Relaxed structures: P4/nmm TaMoN(001) on P-6m2 WC(10-10)

8 cells of TaMoN(001) on 9 of WC(10-10), with [1-10] along [0001]; the film is strained by +0.3% and −2.2% in the plane and +0.8% along its normal. The learned potential PET-MAD placed the film on the substrate, for up to three pairs of terminations. DFT then relaxed up to 6 Å on each side of the interface, with the rest of the substrate held and the rest of the film rigid, and the same atoms of each slab alone.

The interface (45 C, 32 Mo, 32 N, 32 Ta and 45 W atoms), relaxed in r2SCAN+rVV10:
186
Lattice="8.4986 0 0 0 8.7147 0 0 0 40.32" pbc="T T F"
W 2.83 0 6.808
W 5.663 0 6.808
W 8.496 0 6.808
W 2.83 2.904 6.808
W 5.663 2.904 6.808
W 8.496 2.904 6.808
W 2.83 5.809 6.808
W 5.663 5.809 6.808
W 8.496 5.809 6.808
C 1.413 1.452 7.534
C 4.246 1.452 7.534
C 7.079 1.452 7.534
C 1.413 4.357 7.534
C 4.246 4.357 7.534
C 7.079 4.357 7.534
C 1.413 7.262 7.534
C 4.246 7.262 7.534
C 7.079 7.262 7.534
W 2.831 1.452 9.239
W 5.664 1.452 9.239
W 8.497 1.452 9.239
W 2.831 4.357 9.239
W 5.664 4.357 9.239
W 8.497 4.357 9.239
W 2.831 7.262 9.239
W 5.664 7.262 9.239
W 8.497 7.262 9.239
C 1.411 0 10.095
C 4.244 0 10.095
C 7.077 0 10.095
C 1.411 2.905 10.095
C 4.244 2.905 10.095
C 7.077 2.905 10.095
C 1.411 5.81 10.095
C 4.244 5.81 10.095
C 7.077 5.81 10.095
W 0 0 11.769
W 2.833 0 11.769
W 5.666 0 11.769
W 0 2.905 11.769
W 2.833 2.905 11.769
W 5.666 2.905 11.769
W 0 5.81 11.769
W 2.833 5.81 11.769
W 5.666 5.81 11.769
C 1.416 1.452 12.607
C 4.249 1.452 12.607
C 7.082 1.452 12.607
C 1.416 4.357 12.607
C 4.249 4.357 12.607
C 7.082 4.357 12.607
C 1.416 7.262 12.607
C 4.249 7.262 12.607
C 7.082 7.262 12.607
W 0.001 1.456 14.289
W 2.832 1.451 14.287
W 5.666 1.455 14.289
W 0 4.353 14.29
W 2.832 4.357 14.277
W 5.665 4.356 14.288
W 0 7.262 14.278
W 2.831 7.269 14.283
W 5.667 7.263 14.283
C 1.426 0.004 15.127
C 4.242 0.007 15.125
C 1.41 2.904 15.133
C 4.252 2.908 15.116
C 7.083 2.897 15.14
C 1.413 5.811 15.117
C 4.252 5.812 15.116
C 7.08 5.807 15.126
C 7.08 8.711 15.101
W 2.823 0.022 16.847
W 0.017 2.882 16.847
W 2.838 2.914 16.771
W 5.654 2.894 16.816
W 2.834 5.822 16.772
W 5.663 5.808 16.82
W 8.496 5.802 16.802
W 5.672 8.706 16.781
W 8.495 8.703 16.761
C 1.484 4.363 17.55
C 4.158 4.351 17.47
C 7.135 7.316 17.497
C 7.083 1.365 17.56
C 1.409 1.459 17.593
C 4.259 1.504 17.577
C 7.074 4.347 17.552
C 1.373 7.264 17.563
C 4.252 7.262 17.552
Ta 6.853 0.284 19.524
Ta 2.576 4.581 19.49
Ta 0.441 6.875 19.52
Ta 6.82 4.649 19.595
Ta 4.673 6.824 19.57
Ta 4.652 2.413 19.707
N 0.433 0.275 19.817
N 2.568 2.47 19.801
N 4.724 0.247 19.863
Ta 2.544 0.312 19.942
Ta 0.479 2.417 19.916
N 6.808 2.484 19.887
N 0.445 4.662 19.919
N 2.559 6.779 19.894
N 4.703 4.646 19.952
N 6.804 6.797 19.974
Mo 0.404 0.263 21.901
Mo 4.733 0.307 21.907
Mo 6.783 2.417 21.91
Mo 2.586 2.483 21.892
Mo 0.475 4.634 21.935
Mo 2.547 6.797 21.926
Mo 4.67 4.605 21.959
Mo 6.815 6.84 21.976
Mo 2.564 0.279 23.423
Mo 0.438 2.452 23.43
Mo 6.812 0.276 23.465
Mo 4.689 2.456 23.456
Mo 2.563 4.634 23.461
Mo 6.814 4.634 23.455
Mo 0.443 6.812 23.459
Mo 4.687 6.811 23.454
Ta 0.439 0.277 25.299
Ta 4.688 0.277 25.299
Ta 2.563 2.456 25.299
Ta 6.813 2.456 25.299
Ta 0.439 4.635 25.299
Ta 4.688 4.635 25.299
Ta 2.563 6.813 25.299
Ta 6.813 6.813 25.299
N 2.563 0.277 25.642
N 6.812 0.277 25.642
N 0.438 2.456 25.642
N 4.687 2.456 25.642
N 2.563 4.634 25.642
N 6.812 4.634 25.642
N 0.438 6.813 25.642
N 4.687 6.813 25.642
N 0.438 0.277 27.57
N 4.688 0.277 27.57
N 2.563 2.456 27.57
N 6.812 2.456 27.57
N 0.438 4.635 27.57
N 4.688 4.635 27.57
N 2.563 6.813 27.57
N 6.812 6.813 27.57
Ta 2.563 0.277 27.913
Ta 6.813 0.277 27.913
Ta 0.439 2.456 27.913
Ta 4.688 2.456 27.913
Ta 2.563 4.635 27.913
Ta 6.813 4.635 27.913
Ta 0.439 6.813 27.913
Ta 4.688 6.813 27.913
Mo 0.433 0.273 29.753
Mo 4.682 0.273 29.753
Mo 2.557 2.452 29.753
Mo 6.807 2.452 29.753
Mo 0.433 4.631 29.753
Mo 4.682 4.631 29.753
Mo 2.557 6.809 29.753
Mo 6.807 6.809 29.753
Mo 2.559 0.273 31.253
Mo 6.808 0.273 31.253
Mo 0.434 2.452 31.253
Mo 4.684 2.452 31.253
Mo 2.559 4.63 31.253
Mo 6.808 4.63 31.253
Mo 0.434 6.809 31.253
Mo 4.684 6.809 31.253
Ta 0.436 0.274 33.097
Ta 4.685 0.274 33.097
Ta 2.561 2.453 33.097
Ta 6.81 2.453 33.097
Ta 0.436 4.632 33.097
Ta 4.685 4.632 33.097
Ta 2.561 6.81 33.097
Ta 6.81 6.81 33.097
N 2.56 0.273 33.465
N 6.81 0.273 33.465
N 0.436 2.451 33.465
N 4.685 2.451 33.465
N 2.56 4.63 33.465
N 6.81 4.63 33.465
N 0.436 6.809 33.465
N 4.685 6.809 33.465

The strained slab of P4/nmm TaMoN(001) alone (32 Mo, 32 N and 32 Ta atoms), relaxed in r2SCAN+rVV10:
96
Lattice="8.4986 0 0 0 8.7147 0 0 0 26.88" pbc="T T F"
N 0.357 0.357 6.565
N 4.607 0.357 6.565
N 2.482 2.536 6.565
N 6.731 2.536 6.565
N 0.357 4.715 6.565
N 4.607 4.715 6.565
N 2.482 6.893 6.565
N 6.731 6.893 6.565
Ta 2.482 0.358 6.953
Ta 6.732 0.358 6.953
Ta 0.358 2.536 6.953
Ta 4.607 2.536 6.953
Ta 2.482 4.715 6.953
Ta 6.732 4.715 6.953
Ta 0.358 6.894 6.953
Ta 4.607 6.894 6.953
Mo 0.357 0.357 8.779
Mo 4.606 0.357 8.779
Mo 2.482 2.535 8.779
Mo 6.731 2.535 8.779
Mo 0.357 4.714 8.779
Mo 4.606 4.714 8.779
Mo 2.482 6.893 8.779
Mo 6.731 6.893 8.779
Mo 2.482 0.357 10.293
Mo 6.731 0.357 10.293
Mo 0.357 2.535 10.293
Mo 4.606 2.535 10.293
Mo 2.482 4.714 10.293
Mo 6.731 4.714 10.293
Mo 0.357 6.893 10.293
Mo 4.606 6.893 10.293
Ta 0.357 0.357 12.133
Ta 4.606 0.357 12.133
Ta 2.481 2.536 12.133
Ta 6.731 2.536 12.133
Ta 0.357 4.715 12.133
Ta 4.606 4.715 12.133
Ta 2.481 6.893 12.133
Ta 6.731 6.893 12.133
N 2.481 0.357 12.477
N 6.73 0.357 12.477
N 0.356 2.535 12.477
N 4.606 2.535 12.477
N 2.481 4.714 12.477
N 6.73 4.714 12.477
N 0.356 6.893 12.477
N 4.606 6.893 12.477
N 0.357 0.357 14.404
N 4.606 0.357 14.404
N 2.481 2.536 14.404
N 6.731 2.536 14.404
N 0.357 4.714 14.404
N 4.606 4.714 14.404
N 2.481 6.893 14.404
N 6.731 6.893 14.404
Ta 2.482 0.357 14.747
Ta 6.731 0.357 14.747
Ta 0.357 2.536 14.747
Ta 4.606 2.536 14.747
Ta 2.482 4.714 14.747
Ta 6.731 4.714 14.747
Ta 0.357 6.893 14.747
Ta 4.606 6.893 14.747
Mo 0.351 0.353 16.588
Mo 4.6 0.353 16.588
Mo 2.475 2.532 16.588
Mo 6.725 2.532 16.588
Mo 0.351 4.71 16.588
Mo 4.6 4.71 16.588
Mo 2.475 6.889 16.588
Mo 6.725 6.889 16.588
Mo 2.477 0.353 18.088
Mo 6.726 0.353 18.088
Mo 0.353 2.532 18.088
Mo 4.602 2.532 18.088
Mo 2.477 4.71 18.088
Mo 6.726 4.71 18.088
Mo 0.353 6.889 18.088
Mo 4.602 6.889 18.088
Ta 0.354 0.354 19.931
Ta 4.603 0.354 19.931
Ta 2.479 2.533 19.931
Ta 6.728 2.533 19.931
Ta 0.354 4.711 19.931
Ta 4.603 4.711 19.931
Ta 2.479 6.89 19.931
Ta 6.728 6.89 19.931
N 2.478 0.353 20.3
N 6.728 0.353 20.3
N 0.354 2.531 20.3
N 4.603 2.531 20.3
N 2.478 4.71 20.3
N 6.728 4.71 20.3
N 0.354 6.889 20.3
N 4.603 6.889 20.3
